Relaxed crystal structures

BaSbN (Pnma), relaxed in r2SCAN+rVV10:
{"group": "Pnma", "cell": {"a": 15.708, "b": 4.278, "c": 4.556}, "sites": [["Ba", "4c", 0.168, 0.75, 0.6381], ["Sb", "4c", 0.0484, 0.25, 0.164], ["N", "4c", 0.1696, 0.25, 0.0204]]}

ZrIrSb (Pnma), relaxed in r2SCAN+rVV10:
{"group": "Pnma", "cell": {"a": 6.954, "b": 4.21, "c": 7.796}, "sites": [["Zr", "4c", 0.0221, 0.25, 0.1964], ["Ir", "4c", 0.1324, 0.25, 0.5669], ["Sb", "4c", 0.2521, 0.25, 0.888]]}

BaSbF (Pnma), relaxed in r2SCAN+rVV10:
{"group": "Pnma", "cell": {"a": 16.892, "b": 4.467, "c": 4.584}, "sites": [["Ba", "4c", 0.1652, 0.25, 0.7126], ["Sb", "4c", 0.0031, 0.25, 0.2095], ["F", "4c", 0.2499, 0.25, 0.2127]]}
